Relaxed structures: Pm-3m NdHg(110) on Ima2 Ca2Ga2O5(010)

4 cells of NdHg(110) on 1 of Ca2Ga2O5(010), with [1-10] along [001]; the film is strained by −0.5% and −4.1% in the plane and +3.1% along its normal. The learned potential PET-MAD placed the film on the substrate, for up to three pairs of terminations. DFT then relaxed up to 6 Å on each side of the interface, with the rest of the substrate held and the rest of the film rigid, and the same atoms of each slab alone.

The interface (28 Ca, 28 Ga, 20 Hg, 20 Nd and 70 O atoms), relaxed in r2SCAN+rVV10:
166
Lattice="5.3456 0 0 0 14.5744 0 0 0 46.08" pbc="T T F"
O 1.135 7.356 6.791
O 1.134 14.507 6.792
O 0.627 10.93 7.193
O 3.067 2.041 7.421
O 3.063 5.251 7.418
Ga 2.344 10.927 7.609
Ca 5.335 1.585 7.724
Ca 5.335 5.705 7.716
Ga 2.546 0.203 7.902
Ga 2.546 7.092 7.903
Ca 5.325 8.951 7.914
Ca 5.324 12.91 7.914
O 3.025 9.343 8.113
O 3.023 12.51 8.114
Ga 2.588 3.647 8.154
O 0.711 3.646 8.5
O 4.104 0.163 9.11
O 4.104 7.12 9.113
O 1.469 0.322 9.427
O 1.469 6.966 9.427
O 3.329 3.645 9.89
Ga 5.196 3.645 10.212
O 0.266 9.338 10.218
O 0.263 12.525 10.218
Ca 2.705 8.831 10.425
Ca 2.707 13.031 10.422
Ga 0.074 7.301 10.633
Ga 0.074 14.561 10.635
Ca 2.735 1.608 10.817
Ca 2.733 5.681 10.817
O 0.163 2.063 11.036
O 0.165 5.223 11.039
Ga 5.187 10.931 11.008
O 3.307 10.931 11.307
O 1.402 7.5 12.05
O 4.075 7.5 11.997
O 1.402 14.361 12.05
O 4.075 14.361 11.997
O 0.63 10.931 12.729
O 2.922 2.052 13.023
O 2.922 5.235 13.023
Ga 2.505 10.931 13.027
Ca 0.016 1.56 13.268
Ca 0.016 5.727 13.268
Ga 2.751 0 13.416
Ga 2.751 7.287 13.416
Ca 0.016 8.848 13.564
Ca 0.016 13.014 13.564
Ga 2.505 3.644 13.805
O 2.922 9.339 13.809
O 2.922 12.522 13.809
O 0.63 3.644 14.103
O 1.402 0.213 14.782
O 4.075 0.213 14.835
O 1.402 7.074 14.782
O 4.075 7.074 14.835
O 3.303 3.644 15.514
Ga 5.178 3.644 15.812
O 0.249 9.339 15.808
O 0.249 12.522 15.808
Ca 2.688 8.848 16.053
Ca 2.688 13.014 16.053
Ga 0.078 0 16.201
Ga 0.078 7.287 16.201
Ca 2.688 1.56 16.349
Ca 2.688 5.727 16.349
O 0.249 2.052 16.595
O 0.249 5.235 16.595
Ga 5.178 10.931 16.59
O 3.303 10.931 16.888
O 1.402 7.5 17.62
O 4.075 7.5 17.567
O 1.402 14.361 17.62
O 4.075 14.361 17.567
O 0.63 10.931 18.299
O 2.922 2.052 18.593
O 2.922 5.235 18.593
Ga 2.505 10.931 18.597
Ca 0.016 1.56 18.838
Ca 0.016 5.727 18.838
Ga 2.751 0 18.986
Ga 2.751 7.287 18.986
Ca 0.016 8.848 19.134
Ca 0.016 13.014 19.134
Ga 2.505 3.644 19.375
O 2.922 9.339 19.38
O 2.922 12.522 19.38
O 0.63 3.644 19.673
O 1.396 0.224 20.331
O 1.397 7.064 20.331
O 4.069 0.213 20.429
O 4.071 7.075 20.428
O 3.305 3.643 21.07
Ga 5.17 3.643 21.36
O 0.236 9.341 21.363
O 0.235 12.522 21.362
Ca 2.707 8.843 21.618
Ca 2.707 13.017 21.616
Ga 0.103 0.002 21.773
Ga 0.105 7.284 21.773
Ca 2.697 1.572 21.916
Ca 2.699 5.717 21.916
Ga 5.167 10.931 22.13
O 0.244 2.073 22.171
O 0.244 5.213 22.169
O 3.295 10.931 22.482
O 1.473 7.478 23.128
O 1.472 14.381 23.125
O 4.145 7.518 23.186
O 4.146 14.343 23.189
O 0.597 10.932 23.83
O 2.944 2.052 24.143
O 2.941 5.23 24.14
Ga 2.457 10.932 24.165
Ca 0.086 1.735 24.396
Ca 0.091 5.552 24.394
Ga 2.768 0.079 24.554
Ga 2.775 7.203 24.562
Ca 5.303 8.839 24.656
Ca 5.299 13.02 24.661
O 2.831 9.338 24.977
O 2.835 12.527 24.977
Ga 3.024 3.643 25.179
O 1.161 3.642 25.718
O 1.282 0.137 25.801
O 1.28 7.148 25.803
Nd 2.167 9.037 27.23
Nd 2.167 12.825 27.233
Nd 1.799 1.832 27.332
Nd 1.796 5.454 27.333
Hg 4.928 10.931 27.586
Hg 4.473 0.139 27.693
Hg 4.356 3.643 27.703
Hg 4.47 7.144 27.686
Hg 2.078 10.93 29.942
Hg 2.071 7.288 30.118
Hg 2.072 14.573 30.117
Hg 2.053 3.643 30.151
Nd 4.766 9.086 30.211
Nd 4.766 12.772 30.215
Nd 4.727 1.861 30.273
Nd 4.726 5.427 30.271
Hg 4.696 -0.001 32.961
Nd 2.023 1.821 32.961
Hg 4.696 3.643 32.961
Nd 2.023 5.465 32.961
Hg 4.696 7.286 32.961
Nd 2.023 9.108 32.961
Hg 4.696 10.93 32.961
Nd 2.023 12.752 32.961
Nd 4.696 1.819 35.711
Nd 4.696 5.463 35.711
Nd 4.696 9.107 35.711
Nd 4.696 12.75 35.711
Hg 2.023 0.004 36.126
Hg 2.023 3.648 36.126
Hg 2.023 7.291 36.126
Hg 2.023 10.935 36.126
Hg 4.696 0 38.486
Hg 4.696 3.644 38.486
Hg 4.696 7.287 38.486
Hg 4.696 10.931 38.486
Nd 2.024 1.824 38.875
Nd 2.024 5.468 38.875
Nd 2.024 9.111 38.875
Nd 2.024 12.755 38.875

The strained slab of Pm-3m NdHg(110) alone (20 Hg and 20 Nd atoms), relaxed in r2SCAN+rVV10:
40
Lattice="5.3456 0 0 0 14.5744 0 0 0 25.6" pbc="T T F"
Nd 2.121 1.825 7.257
Nd 2.121 5.469 7.256
Nd 2.121 9.113 7.256
Nd 2.121 12.756 7.257
Hg 4.794 0.003 7.37
Hg 4.794 3.647 7.37
Hg 4.794 7.29 7.369
Hg 4.794 10.934 7.37
Hg 2.121 0.004 9.912
Hg 2.122 3.648 9.91
Hg 2.122 7.291 9.909
Hg 2.121 10.934 9.911
Nd 4.794 1.825 10.075
Nd 4.794 5.468 10.075
Nd 4.794 9.112 10.075
Nd 4.794 12.755 10.075
Hg 4.791 0.003 12.792
Nd 2.119 1.825 12.792
Hg 4.791 3.647 12.792
Nd 2.119 5.469 12.792
Hg 4.791 7.29 12.792
Nd 2.119 9.112 12.792
Hg 4.791 10.934 12.792
Nd 2.119 12.756 12.792
Nd 4.791 1.823 15.542
Nd 4.791 5.467 15.542
Nd 4.791 9.111 15.542
Nd 4.791 12.754 15.542
Hg 2.118 0.008 15.956
Hg 2.118 3.652 15.956
Hg 2.118 7.295 15.956
Hg 2.118 10.939 15.956
Hg 4.791 0.004 18.317
Hg 4.791 3.648 18.317
Hg 4.791 7.291 18.317
Hg 4.791 10.935 18.317
Nd 2.119 1.828 18.706
Nd 2.119 5.471 18.706
Nd 2.119 9.115 18.706
Nd 2.119 12.759 18.706

The interface (28 Ca, 28 Ga, 20 Hg, 20 Nd and 70 O atoms), relaxed in r2SCAN+rVV10:
166
Lattice="5.3456 0 0 0 14.5744 0 0 0 46.08" pbc="T T F"
O 4.294 7.371 6.726
O 4.292 14.496 6.726
O 0.68 10.931 7.121
O 2.547 2.04 7.399
O 2.545 5.252 7.399
Ca 0.135 1.558 7.603
Ca 0.135 5.734 7.604
Ga 2.343 10.93 7.711
Ga 2.946 0.212 7.902
Ga 2.948 7.081 7.903
Ca 5.263 8.989 7.911
Ca 5.263 12.876 7.908
Ga 2.386 3.646 8.218
O 3.023 9.388 8.268
O 3.023 12.471 8.268
O 0.476 3.645 8.493
O 1.366 0.091 8.978
O 1.368 7.196 8.984
O 4.041 0.398 9.425
O 4.044 6.891 9.426
O 3.253 3.644 9.907
Ga 5.131 3.643 10.22
O 0.219 9.327 10.237
O 0.214 12.536 10.235
Ca 2.695 8.833 10.452
Ca 2.697 13.03 10.45
Ga 0.078 7.297 10.613
Ga 0.078 14.568 10.613
Ca 2.647 1.607 10.811
Ca 2.647 5.682 10.81
O 0.302 2.079 11.019
O 0.3 5.208 11.021
Ga 5.162 10.932 11.011
O 3.288 10.931 11.306
O 1.402 7.5 12.038
O 4.075 7.5 11.985
O 1.402 14.361 12.038
O 4.075 14.361 11.985
O 0.63 10.931 12.718
O 2.922 2.052 13.011
O 2.922 5.235 13.011
Ga 2.505 10.931 13.015
Ca 0.016 1.56 13.256
Ca 0.016 5.727 13.256
Ga 2.751 0 13.404
Ga 2.751 7.287 13.404
Ca 0.016 8.848 13.552
Ca 0.016 13.014 13.552
Ga 2.505 3.644 13.794
O 2.922 9.339 13.798
O 2.922 12.522 13.798
O 0.63 3.644 14.091
O 1.402 0.213 14.771
O 4.075 0.213 14.823
O 1.402 7.074 14.771
O 4.075 7.074 14.823
O 3.303 3.644 15.503
Ga 5.178 3.644 15.8
O 0.249 9.339 15.796
O 0.249 12.522 15.796
Ca 2.688 8.848 16.041
Ca 2.688 13.014 16.041
Ga 0.078 0 16.189
Ga 0.078 7.287 16.189
Ca 2.688 1.56 16.337
Ca 2.688 5.727 16.337
O 0.249 2.052 16.583
O 0.249 5.235 16.583
Ga 5.178 10.931 16.579
O 3.303 10.931 16.876
O 1.402 7.5 17.608
O 4.075 7.5 17.556
O 1.402 14.361 17.608
O 4.075 14.361 17.556
O 0.63 10.931 18.288
O 2.922 2.052 18.581
O 2.922 5.235 18.581
Ga 2.505 10.931 18.585
Ca 0.016 1.56 18.826
Ca 0.016 5.727 18.826
Ga 2.751 0 18.974
Ga 2.751 7.287 18.974
Ca 0.016 8.848 19.123
Ca 0.016 13.014 19.123
Ga 2.505 3.644 19.364
O 2.922 9.339 19.368
O 2.922 12.522 19.368
O 0.63 3.644 19.661
O 1.423 0.211 20.356
O 4.086 0.209 20.366
O 1.421 7.077 20.353
O 4.085 7.079 20.368
O 3.294 3.643 21.076
Ga 5.167 3.643 21.344
O 0.266 9.325 21.369
O 0.268 12.538 21.369
Ca 2.698 8.829 21.604
Ca 2.698 13.032 21.602
Ga 0.069 0.024 21.734
Ga 0.067 7.263 21.735
Ca 2.694 1.577 21.966
Ca 2.693 5.711 21.967
O 0.244 2.042 22.087
O 0.244 5.244 22.086
Ga 5.209 10.931 22.103
O 3.346 10.933 22.414
O 4.048 7.47 23.089
O 4.051 14.388 23.084
O 1.392 7.473 23.205
O 1.392 14.387 23.212
O 0.734 10.931 23.785
Ga 2.58 10.934 24.13
Ca 0.02 1.658 24.299
O 2.929 2.048 24.275
O 2.934 5.231 24.275
Ca 0.016 5.629 24.297
Ca 0.075 8.825 24.524
Ca 0.076 13.032 24.528
Ga 2.755 0.076 24.611
Ga 2.744 7.2 24.623
O 3.125 9.409 24.934
O 3.106 12.473 24.927
O 0.499 3.644 25.001
Ga 2.361 3.641 25.234
O 4.291 0.086 25.865
O 4.299 7.199 25.869
Nd 3.434 9.036 27.218
Nd 3.431 12.823 27.222
Nd 3.6 1.785 27.298
Nd 3.606 5.496 27.296
Hg 1.028 0.091 27.648
Hg 1.035 7.188 27.637
Hg 0.717 10.931 27.587
Hg 0.915 3.64 27.798
Hg 3.5 10.929 29.93
Hg 3.488 3.642 30.131
Hg 3.507 7.3 30.108
Hg 3.507 14.556 30.103
Nd 0.815 9.092 30.211
Nd 0.817 12.763 30.22
Nd 0.828 1.812 30.274
Nd 0.828 5.475 30.269
Nd 3.606 1.819 32.954
Hg 0.933 3.641 32.954
Nd 3.606 5.463 32.954
Hg 0.933 7.284 32.954
Nd 3.606 9.106 32.954
Hg 0.933 10.928 32.954
Nd 3.606 12.75 32.954
Hg 0.933 14.572 32.954
Nd 0.933 1.817 35.705
Nd 0.933 5.461 35.705
Nd 0.933 9.104 35.705
Nd 0.933 12.748 35.705
Hg 3.606 0.002 36.119
Hg 3.606 3.646 36.119
Hg 3.606 7.289 36.119
Hg 3.606 10.933 36.119
Hg 0.933 3.642 38.479
Hg 0.933 7.285 38.479
Hg 0.933 10.929 38.479
Hg 0.933 14.573 38.479
Nd 3.606 1.822 38.868
Nd 3.606 5.465 38.868
Nd 3.606 9.109 38.868
Nd 3.606 12.753 38.868

The interface (28 Ca, 28 Ga, 20 Hg, 20 Nd and 70 O atoms), relaxed in r2SCAN+rVV10:
166
Lattice="5.3456 0 0 0 14.5744 0 0 0 46.08" pbc="T T F"
O 4.321 14.499 6.717
O 0.966 7.349 6.783
O 0.661 10.903 7.104
O 2.605 2.127 7.331
O 2.974 5.313 7.419
Ca 0.232 1.568 7.57
Ga 2.335 10.752 7.605
Ca 5.219 5.728 7.748
Ga 3.002 0.343 7.858
Ga 2.431 7.142 7.862
Ca 5.245 8.951 7.897
Ca 5.266 12.844 7.899
O 2.944 9.092 8
Ga 2.473 3.733 8.178
O 3.184 12.1 8.35
O 0.593 3.687 8.491
O 1.438 0.03 8.837
O 4.076 7.094 9.211
O 4.079 0.369 9.409
O 1.45 6.929 9.431
O 3.296 3.6 9.873
Ga 5.17 3.606 10.208
O 0.281 9.372 10.178
O 0.256 12.562 10.246
Ca 2.694 8.796 10.432
Ca 2.703 12.98 10.372
Ga 0.06 7.274 10.626
Ga 0.077 14.538 10.642
Ca 2.679 1.587 10.821
Ca 2.76 5.681 10.807
O 0.342 2.029 10.98
Ga 5.182 10.939 11.002
O 0.127 5.17 11.068
O 3.311 10.913 11.316
O 1.402 7.5 12.045
O 4.075 7.5 11.993
O 1.402 14.361 12.045
O 4.075 14.361 11.993
O 0.63 10.931 12.725
O 2.922 2.052 13.018
O 2.922 5.235 13.018
Ga 2.505 10.931 13.022
Ca 0.016 1.56 13.264
Ca 0.016 5.727 13.264
Ga 2.751 0 13.412
Ga 2.751 7.287 13.412
Ca 0.016 8.848 13.56
Ca 0.016 13.014 13.56
Ga 2.505 3.644 13.801
O 2.922 9.339 13.805
O 2.922 12.522 13.805
O 0.63 3.644 14.098
O 1.402 0.213 14.778
O 4.075 0.213 14.83
O 1.402 7.074 14.778
O 4.075 7.074 14.83
O 3.303 3.644 15.51
Ga 5.178 3.644 15.807
O 0.249 9.339 15.803
O 0.249 12.522 15.803
Ca 2.688 8.848 16.049
Ca 2.688 13.014 16.049
Ga 0.078 0 16.197
Ga 0.078 7.287 16.197
Ca 2.688 1.56 16.345
Ca 2.688 5.727 16.345
O 0.249 2.052 16.59
O 0.249 5.235 16.59
Ga 5.178 10.931 16.586
O 3.303 10.931 16.884
O 1.402 7.5 17.616
O 4.075 7.5 17.563
O 1.402 14.361 17.616
O 4.075 14.361 17.563
O 0.63 10.931 18.295
O 2.922 2.052 18.588
O 2.922 5.235 18.588
Ga 2.505 10.931 18.593
Ca 0.016 1.56 18.834
Ca 0.016 5.727 18.834
Ga 2.751 0 18.982
Ga 2.751 7.287 18.982
Ca 0.016 8.848 19.13
Ca 0.016 13.014 19.13
Ga 2.505 3.644 19.371
O 2.922 9.339 19.375
O 2.922 12.522 19.375
O 0.63 3.644 19.668
O 1.406 0.22 20.324
O 4.086 0.197 20.423
O 1.421 7.076 20.388
O 4.089 7.073 20.365
O 3.316 3.653 21.071
O 0.235 9.353 21.345
O 0.245 12.512 21.331
Ga 5.188 3.648 21.397
Ca 2.65 8.871 21.592
Ca 2.743 12.984 21.585
Ca 2.721 1.56 21.825
Ga 0.038 7.301 21.761
Ga 0.132 14.566 21.777
Ca 2.674 5.709 21.926
Ga 5.191 10.939 22.138
O 0.269 2.048 22.169
O 0.203 5.264 22.166
O 3.32 10.922 22.464
O 3.983 7.506 23.063
O 1.51 14.267 23.107
O 4.232 14.284 23.202
O 1.266 7.624 23.259
O 0.661 10.957 23.831
O 2.728 1.954 24.028
O 2.473 5.322 24.226
Ga 2.519 10.952 24.159
Ga 2.855 0.019 24.429
Ca 0.156 5.655 24.449
Ca 0.463 1.812 24.477
Ga 2.695 7.301 24.462
Ca 5.284 8.906 24.722
Ca 0.114 13.029 24.737
Ga 3.384 3.593 24.751
O 2.922 9.371 24.96
O 3.038 12.502 24.975
O 1.647 0.075 25.88
O 3.91 7.117 25.888
O 1.967 3.473 26.107
Nd 2.747 5.405 27.096
Nd 2.915 8.947 27.3
Nd 2.59 12.783 27.282
Nd 2.467 1.716 27.417
Hg 0.116 10.849 27.651
Hg 0.379 7.244 27.826
Hg 5.169 3.584 27.885
Hg 5.051 14.557 27.85
Hg 2.671 10.874 29.94
Hg 2.599 3.62 30.134
Hg 2.71 7.221 30.171
Nd 5.334 5.429 30.327
Nd 5.329 12.678 30.343
Hg 2.64 14.491 30.251
Nd 5.303 1.78 30.398
Nd 0.024 9.066 30.382
Nd 2.687 1.762 33.07
Hg 0.014 3.584 33.07
Nd 2.687 5.406 33.07
Hg 0.014 7.228 33.07
Nd 2.687 9.049 33.07
Hg 0.014 10.871 33.07
Nd 2.687 12.693 33.07
Hg 0.014 14.515 33.07
Nd 0.014 1.76 35.821
Nd 0.014 5.404 35.821
Nd 0.014 9.048 35.821
Nd 0.014 12.691 35.821
Hg 2.687 3.589 36.235
Hg 2.687 7.233 36.235
Hg 2.687 10.876 36.235
Hg 2.687 14.52 36.235
Hg 0.014 3.585 38.595
Hg 0.014 7.229 38.595
Hg 0.014 10.872 38.595
Hg 0.014 14.516 38.595
Nd 2.688 1.765 38.984
Nd 2.688 5.409 38.984
Nd 2.688 9.052 38.984
Nd 2.688 12.696 38.984
